Relaxed structures from a DFT study of SiCl4 adsorbed on bare Ag(111)

They can include metastable forms and reference structures, such as a clean host or a free molecule. Learned potentials proposed many of the starting structures, and made any amorphous part.

The free adsorbate (4 Cl and 1 Si atoms), relaxed in r2SCAN+rVV10:
5
pbc="F F F"
Si 0 0 0
Cl -1.409 -0.743 -1.246
Cl 1.797 -0.021 -0.926
Cl -0.477 1.899 0.503
Cl 0.09 -1.136 1.67

A slab (64 Ag, 4 Cl and 1 Si atoms), relaxed in r2SCAN+rVV10 with the first 32 atoms held:
69
Lattice="11.5303 0 0 -5.7651 9.9855 0 0 0 28" pbc="T T F"
Ag 0 1.664 5
Ag 2.883 1.664 5
Ag 5.765 1.664 5
Ag 8.648 1.664 5
Ag -1.441 4.161 5
Ag 1.441 4.161 5
Ag 4.324 4.161 5
Ag 7.206 4.161 5
Ag -2.883 6.657 5
Ag 0 6.657 5
Ag 2.883 6.657 5
Ag 5.765 6.657 5
Ag -4.324 9.153 5
Ag -1.441 9.153 5
Ag 1.441 9.153 5
Ag 4.324 9.153 5
Ag 1.441 0.832 7.354
Ag 4.324 0.832 7.354
Ag 7.206 0.832 7.354
Ag 10.089 0.832 7.354
Ag 0 3.329 7.354
Ag 2.883 3.329 7.354
Ag 5.765 3.329 7.354
Ag 8.648 3.329 7.354
Ag -1.441 5.825 7.354
Ag 1.441 5.825 7.354
Ag 4.324 5.825 7.354
Ag 7.206 5.825 7.354
Ag -2.883 8.321 7.354
Ag 0 8.321 7.354
Ag 2.883 8.321 7.354
Ag 5.765 8.321 7.354
Ag 2.857 0.013 9.692
Ag 5.741 0.013 9.692
Ag 8.625 0.014 9.688
Ag 11.504 0.014 9.689
Ag 1.416 2.511 9.689
Ag 4.299 2.511 9.692
Ag 7.184 2.511 9.689
Ag 10.065 2.511 9.687
Ag -0.025 5.006 9.687
Ag 2.857 5.008 9.689
Ag 5.742 5.008 9.69
Ag 8.624 5.006 9.687
Ag -1.466 7.501 9.689
Ag 1.417 7.502 9.688
Ag 4.299 7.503 9.692
Ag 7.181 7.502 9.689
Ag -0.031 1.68 12.03
Ag 2.852 1.682 12.025
Ag 5.742 1.681 12.024
Ag 8.625 1.68 12.029
Ag -1.468 4.175 12.035
Ag 1.412 4.179 12.03
Ag 4.296 4.182 12.028
Ag 7.181 4.178 12.03
Ag -2.911 6.668 12.029
Ag -0.025 6.668 12.029
Ag 2.855 6.672 12.036
Ag 5.737 6.672 12.036
Ag -4.357 9.166 12.027
Ag -1.468 9.164 12.024
Ag 1.42 9.165 12.027
Ag 4.296 9.169 12.036
Cl 2.651 1.78 15.263
Cl 5.959 1.762 15.265
Cl -1.476 8.891 15.256
Si 4.3 0.814 15.939
Cl 4.298 0.808 17.958

A slab (64 Ag, 4 Cl and 1 Si atoms), relaxed in r2SCAN+rVV10 with the first 32 atoms held:
69
Lattice="11.5303 0 0 -5.7651 9.9855 0 0 0 28" pbc="T T F"
Ag 0 1.664 5
Ag 2.883 1.664 5
Ag 5.765 1.664 5
Ag 8.648 1.664 5
Ag -1.441 4.161 5
Ag 1.441 4.161 5
Ag 4.324 4.161 5
Ag 7.206 4.161 5
Ag -2.883 6.657 5
Ag 0 6.657 5
Ag 2.883 6.657 5
Ag 5.765 6.657 5
Ag -4.324 9.153 5
Ag -1.441 9.153 5
Ag 1.441 9.153 5
Ag 4.324 9.153 5
Ag 1.441 0.832 7.354
Ag 4.324 0.832 7.354
Ag 7.206 0.832 7.354
Ag 10.089 0.832 7.354
Ag 0 3.329 7.354
Ag 2.883 3.329 7.354
Ag 5.765 3.329 7.354
Ag 8.648 3.329 7.354
Ag -1.441 5.825 7.354
Ag 1.441 5.825 7.354
Ag 4.324 5.825 7.354
Ag 7.206 5.825 7.354
Ag -2.883 8.321 7.354
Ag 0 8.321 7.354
Ag 2.883 8.321 7.354
Ag 5.765 8.321 7.354
Ag 2.851 0.016 9.693
Ag 5.733 0.017 9.694
Ag 8.617 0.017 9.691
Ag 11.498 0.016 9.691
Ag 1.41 2.51 9.688
Ag 4.292 2.513 9.692
Ag 7.175 2.51 9.689
Ag 10.058 2.509 9.689
Ag -0.031 5.007 9.688
Ag 2.852 5.009 9.69
Ag 5.733 5.009 9.691
Ag 8.615 5.007 9.688
Ag -1.473 7.506 9.693
Ag 1.412 7.506 9.69
Ag 4.292 7.507 9.688
Ag 7.173 7.506 9.69
Ag -0.039 1.683 12.037
Ag 2.842 1.684 12.037
Ag 5.723 1.684 12.037
Ag 8.607 1.684 12.036
Ag -1.481 4.173 12.023
Ag 1.406 4.174 12.027
Ag 4.283 4.181 12.039
Ag 7.161 4.175 12.028
Ag -2.927 6.676 12.019
Ag -0.036 6.675 12.02
Ag 2.845 6.677 12.033
Ag 5.721 6.677 12.033
Ag -4.368 9.175 12.034
Ag -1.482 9.173 12.036
Ag 1.404 9.174 12.033
Ag 4.284 9.173 12.037
Cl -3.137 6.04 15.272
Cl 0.171 6.038 15.275
Cl -1.482 8.901 15.378
Si -1.484 6.969 15.987
Cl -1.486 6.891 18.005

A slab (64 Ag, 4 Cl and 1 Si atoms), relaxed in r2SCAN+rVV10 with the first 32 atoms held:
69
Lattice="11.5303 0 0 -5.7651 9.9855 0 0 0 28" pbc="T T F"
Ag 0 1.664 5
Ag 2.883 1.664 5
Ag 5.765 1.664 5
Ag 8.648 1.664 5
Ag -1.441 4.161 5
Ag 1.441 4.161 5
Ag 4.324 4.161 5
Ag 7.206 4.161 5
Ag -2.883 6.657 5
Ag 0 6.657 5
Ag 2.883 6.657 5
Ag 5.765 6.657 5
Ag -4.324 9.153 5
Ag -1.441 9.153 5
Ag 1.441 9.153 5
Ag 4.324 9.153 5
Ag 1.441 0.832 7.354
Ag 4.324 0.832 7.354
Ag 7.206 0.832 7.354
Ag 10.089 0.832 7.354
Ag 0 3.329 7.354
Ag 2.883 3.329 7.354
Ag 5.765 3.329 7.354
Ag 8.648 3.329 7.354
Ag -1.441 5.825 7.354
Ag 1.441 5.825 7.354
Ag 4.324 5.825 7.354
Ag 7.206 5.825 7.354
Ag -2.883 8.321 7.354
Ag 0 8.321 7.354
Ag 2.883 8.321 7.354
Ag 5.765 8.321 7.354
Ag 2.869 0.006 9.683
Ag 8.624 0.005 9.696
Ag 11.512 0.012 9.673
Ag 1.423 2.522 9.7
Ag 4.306 2.514 9.694
Ag 7.197 2.504 9.68
Ag 10.072 2.505 9.682
Ag -2.887 5.005 9.683
Ag -0.005 5.01 9.717
Ag 2.861 5.002 9.715
Ag 5.74 4.997 9.698
Ag -1.455 7.497 9.681
Ag 1.428 7.486 9.718
Ag 4.297 7.49 9.704
Ag 7.193 7.499 9.681
Ag -0.014 9.976 9.698
Ag -0.03 1.662 12.024
Ag 2.856 1.659 12.002
Ag 5.769 1.668 12.011
Ag 8.637 1.677 12.032
Ag 4.37 4.134 12.035
Ag -1.476 4.152 12.035
Ag 7.212 4.159 12.024
Ag -2.926 6.65 12.017
Ag -0.061 6.66 12.028
Ag 2.892 6.706 12.05
Ag 5.773 6.679 12.014
Ag -4.359 9.166 12.014
Ag -1.481 9.198 12.024
Ag 4.322 9.18 12.018
Ag 1.384 4.129 12.067
Ag 1.442 9.187 12.056
Cl 2.943 4.965 14.038
Si -0.192 7.329 14.363
Cl 1.443 8.54 14.941
Cl -1.835 8.587 14.853
Cl -0.294 5.843 15.786

A slab (64 Ag, 4 Cl and 1 Si atoms), relaxed in rev-vdW-DF2 with the first 32 atoms held:
69
Lattice="11.6167 0 0 -5.8084 10.0604 0 0 0 28.21" pbc="T T F"
Ag 0 1.676 5.037
Ag 2.905 1.676 5.037
Ag 5.808 1.676 5.037
Ag 8.713 1.676 5.037
Ag -1.452 4.192 5.037
Ag 1.452 4.192 5.037
Ag 4.356 4.192 5.037
Ag 7.26 4.192 5.037
Ag -2.905 6.707 5.037
Ag 0 6.707 5.037
Ag 2.905 6.707 5.037
Ag 5.808 6.707 5.037
Ag -4.356 9.222 5.037
Ag -1.452 9.222 5.037
Ag 1.452 9.222 5.037
Ag 4.356 9.222 5.037
Ag 1.452 0.838 7.409
Ag 4.356 0.838 7.409
Ag 7.26 0.838 7.409
Ag 10.165 0.838 7.409
Ag 0 3.354 7.409
Ag 2.905 3.354 7.409
Ag 5.808 3.354 7.409
Ag 8.713 3.354 7.409
Ag -1.452 5.869 7.409
Ag 1.452 5.869 7.409
Ag 4.356 5.869 7.409
Ag 7.26 5.869 7.409
Ag -2.905 8.383 7.409
Ag 0 8.383 7.409
Ag 2.905 8.383 7.409
Ag 5.808 8.383 7.409
Ag 2.88 0.013 9.763
Ag 5.786 0.013 9.763
Ag 8.691 0.013 9.761
Ag 11.592 0.013 9.762
Ag 1.428 2.529 9.761
Ag 4.333 2.529 9.763
Ag 7.239 2.53 9.761
Ag 10.142 2.53 9.76
Ag -0.024 5.043 9.761
Ag 2.88 5.045 9.762
Ag 5.786 5.045 9.762
Ag 8.69 5.043 9.761
Ag -1.475 7.557 9.761
Ag 1.43 7.558 9.761
Ag 4.333 7.559 9.764
Ag 7.237 7.558 9.762
Ag -0.028 1.692 12.122
Ag 2.876 1.693 12.116
Ag 5.786 1.693 12.115
Ag 8.69 1.692 12.122
Ag -1.477 4.206 12.127
Ag 1.425 4.209 12.122
Ag 4.33 4.211 12.121
Ag 7.237 4.208 12.123
Ag -2.93 6.72 12.123
Ag -0.024 6.719 12.123
Ag 2.878 6.722 12.128
Ag 5.783 6.722 12.128
Ag -4.386 9.235 12.121
Ag -1.477 9.234 12.116
Ag 1.431 9.234 12.12
Ag 4.331 9.237 12.128
Cl 2.673 1.817 15.492
Cl 6 1.812 15.493
Cl -1.476 8.991 15.494
Si 4.335 0.853 16.176
Cl 4.335 0.855 18.21

A slab (64 Ag, 4 Cl and 1 Si atoms), relaxed in vdW-DF2 with the first 32 atoms held:
69
Lattice="12.2405 0 0 -6.1203 10.6006 0 0 0 29.7248" pbc="T T F"
Ag 0 1.767 5.308
Ag 3.061 1.767 5.308
Ag 6.12 1.767 5.308
Ag 9.181 1.767 5.308
Ag -1.53 4.417 5.308
Ag 1.53 4.417 5.308
Ag 4.59 4.417 5.308
Ag 7.65 4.417 5.308
Ag -3.061 7.067 5.308
Ag 0 7.067 5.308
Ag 3.061 7.067 5.308
Ag 6.12 7.067 5.308
Ag -4.59 9.717 5.308
Ag -1.53 9.717 5.308
Ag 1.53 9.717 5.308
Ag 4.59 9.717 5.308
Ag 1.53 0.883 7.807
Ag 4.59 0.883 7.807
Ag 7.65 0.883 7.807
Ag 10.71 0.883 7.807
Ag 0 3.534 7.807
Ag 3.061 3.534 7.807
Ag 6.12 3.534 7.807
Ag 9.181 3.534 7.807
Ag -1.53 6.184 7.807
Ag 1.53 6.184 7.807
Ag 4.59 6.184 7.807
Ag 7.65 6.184 7.807
Ag -3.061 8.834 7.807
Ag 0 8.834 7.807
Ag 3.061 8.834 7.807
Ag 6.12 8.834 7.807
Ag 3.052 0.003 10.289
Ag 6.116 0.003 10.289
Ag 9.176 0.004 10.291
Ag 12.233 0.004 10.291
Ag 1.52 2.657 10.288
Ag 4.584 2.657 10.288
Ag 7.648 2.657 10.288
Ag 10.704 2.656 10.291
Ag -0.007 5.305 10.291
Ag 3.053 5.307 10.291
Ag 6.116 5.307 10.291
Ag 9.176 5.305 10.291
Ag -1.536 7.951 10.29
Ag 1.525 7.953 10.291
Ag 4.584 7.955 10.294
Ag 7.644 7.953 10.292
Ag -0.003 1.769 12.802
Ag 3.055 1.771 12.779
Ag 6.124 1.771 12.779
Ag 9.182 1.769 12.802
Ag -1.53 4.419 12.807
Ag 1.528 4.421 12.801
Ag 4.589 4.424 12.796
Ag 7.652 4.421 12.801
Ag -3.06 7.068 12.803
Ag 0 7.068 12.803
Ag 3.059 7.069 12.807
Ag 6.12 7.069 12.806
Ag -4.594 9.718 12.798
Ag -1.53 9.716 12.784
Ag 1.533 9.717 12.798
Ag 4.589 9.72 12.806
Cl 2.905 1.937 16.392
Cl 6.266 1.978 16.389
Cl -1.5 9.647 16.412
Si 4.598 0.992 17.089
Cl 4.599 1.009 19.144

The free adsorbate (4 Cl and 1 Si atoms), relaxed in rev-vdW-DF2:
5
pbc="F F F"
Si 0 0 0
Cl -1.419 -0.747 -1.254
Cl 1.809 -0.021 -0.933
Cl -0.48 1.912 0.506
Cl 0.09 -1.144 1.681

The free adsorbate (4 Cl and 1 Si atoms), relaxed in vdW-DF2:
5
pbc="F F F"
Si 0 0 -0.001
Cl -1.434 -0.755 -1.267
Cl 1.828 -0.021 -0.942
Cl -0.485 1.932 0.511
Cl 0.092 -1.155 1.698

A slab (64 Ag, 4 Cl and 1 Si atoms), relaxed in rev-vdW-DF2 with the first 32 atoms held:
69
Lattice="11.6167 0 0 -5.8084 10.0604 0 0 0 28.21" pbc="T T F"
Ag 0 1.676 5.037
Ag 2.905 1.676 5.037
Ag 5.808 1.676 5.037
Ag 8.713 1.676 5.037
Ag -1.452 4.192 5.037
Ag 1.452 4.192 5.037
Ag 4.356 4.192 5.037
Ag 7.26 4.192 5.037
Ag -2.905 6.707 5.037
Ag 0 6.707 5.037
Ag 2.905 6.707 5.037
Ag 5.808 6.707 5.037
Ag -4.356 9.222 5.037
Ag -1.452 9.222 5.037
Ag 1.452 9.222 5.037
Ag 4.356 9.222 5.037
Ag 1.452 0.838 7.409
Ag 4.356 0.838 7.409
Ag 7.26 0.838 7.409
Ag 10.165 0.838 7.409
Ag 0 3.354 7.409
Ag 2.905 3.354 7.409
Ag 5.808 3.354 7.409
Ag 8.713 3.354 7.409
Ag -1.452 5.869 7.409
Ag 1.452 5.869 7.409
Ag 4.356 5.869 7.409
Ag 7.26 5.869 7.409
Ag -2.905 8.383 7.409
Ag 0 8.383 7.409
Ag 2.905 8.383 7.409
Ag 5.808 8.383 7.409
Ag 11.598 0.012 9.745
Ag 2.891 0.006 9.753
Ag 8.689 0.006 9.767
Ag 1.433 2.541 9.771
Ag 4.338 2.533 9.767
Ag 7.251 2.523 9.753
Ag 10.148 2.524 9.755
Ag -2.91 5.042 9.754
Ag 2.883 5.039 9.785
Ag 5.783 5.034 9.771
Ag -0.006 5.05 9.792
Ag 1.438 7.543 9.792
Ag 4.329 7.547 9.774
Ag -1.464 7.553 9.755
Ag 7.246 7.556 9.752
Ag -0.014 10.052 9.77
Ag -0.031 1.675 12.116
Ag 2.877 1.671 12.091
Ag 5.811 1.681 12.103
Ag 8.701 1.69 12.124
Ag -1.487 4.184 12.123
Ag 4.399 4.167 12.125
Ag 7.264 4.191 12.117
Ag -2.948 6.7 12.103
Ag -0.061 6.714 12.133
Ag 5.817 6.73 12.103
Ag 2.915 6.754 12.135
Ag -4.391 9.235 12.103
Ag 4.354 9.248 12.108
Ag -1.492 9.265 12.113
Ag 1.453 9.255 12.143
Ag 1.396 4.161 12.153
Cl 2.957 5.004 14.132
Si -0.184 7.395 14.481
Cl -1.833 8.671 14.969
Cl 1.465 8.617 15.054
Cl -0.285 5.909 15.926

A slab (64 Ag, 4 Cl and 1 Si atoms), relaxed in vdW-DF2 with the first 32 atoms held:
69
Lattice="12.2405 0 0 -6.1203 10.6006 0 0 0 29.7248" pbc="T T F"
Ag 0 1.767 5.308
Ag 3.061 1.767 5.308
Ag 6.12 1.767 5.308
Ag 9.181 1.767 5.308
Ag -1.53 4.417 5.308
Ag 1.53 4.417 5.308
Ag 4.59 4.417 5.308
Ag 7.65 4.417 5.308
Ag -3.061 7.067 5.308
Ag 0 7.067 5.308
Ag 3.061 7.067 5.308
Ag 6.12 7.067 5.308
Ag -4.59 9.717 5.308
Ag -1.53 9.717 5.308
Ag 1.53 9.717 5.308
Ag 4.59 9.717 5.308
Ag 1.53 0.883 7.807
Ag 4.59 0.883 7.807
Ag 7.65 0.883 7.807
Ag 10.71 0.883 7.807
Ag 0 3.534 7.807
Ag 3.061 3.534 7.807
Ag 6.12 3.534 7.807
Ag 9.181 3.534 7.807
Ag -1.53 6.184 7.807
Ag 1.53 6.184 7.807
Ag 4.59 6.184 7.807
Ag 7.65 6.184 7.807
Ag -3.061 8.834 7.807
Ag 0 8.834 7.807
Ag 3.061 8.834 7.807
Ag 6.12 8.834 7.807
Ag 3.055 0 10.26
Ag 9.174 0.004 10.277
Ag 12.234 0.007 10.258
Ag 7.654 2.65 10.269
Ag 10.703 2.649 10.271
Ag 1.523 2.679 10.297
Ag 4.581 2.666 10.293
Ag -3.049 5.303 10.265
Ag 0.012 5.324 10.341
Ag 3.047 5.304 10.344
Ag 6.101 5.298 10.296
Ag -1.517 7.943 10.297
Ag 1.522 7.93 10.341
Ag 4.57 7.941 10.297
Ag -4.593 7.957 10.258
Ag 0.001 10.582 10.281
Ag 3.044 1.734 12.746
Ag -3.117 7.039 12.735
Ag -4.612 9.723 12.75
Ag -1.562 9.784 12.739
Ag -0.028 1.736 12.78
Ag 6.15 1.746 12.773
Ag 9.183 1.77 12.795
Ag 1.426 4.311 12.822
Ag 4.716 4.343 12.777
Ag -1.57 4.383 12.781
Ag 7.684 4.398 12.781
Ag -0.059 7.061 12.835
Ag 6.159 7.093 12.755
Ag 3.12 7.189 12.794
Ag 1.556 9.772 12.78
Ag 4.612 9.754 12.772
Cl 3.11 5.273 14.756
Si -0.18 7.574 15.304
Cl -1.911 8.8 15.766
Cl 1.444 8.795 15.993
Cl -0.316 5.968 16.66
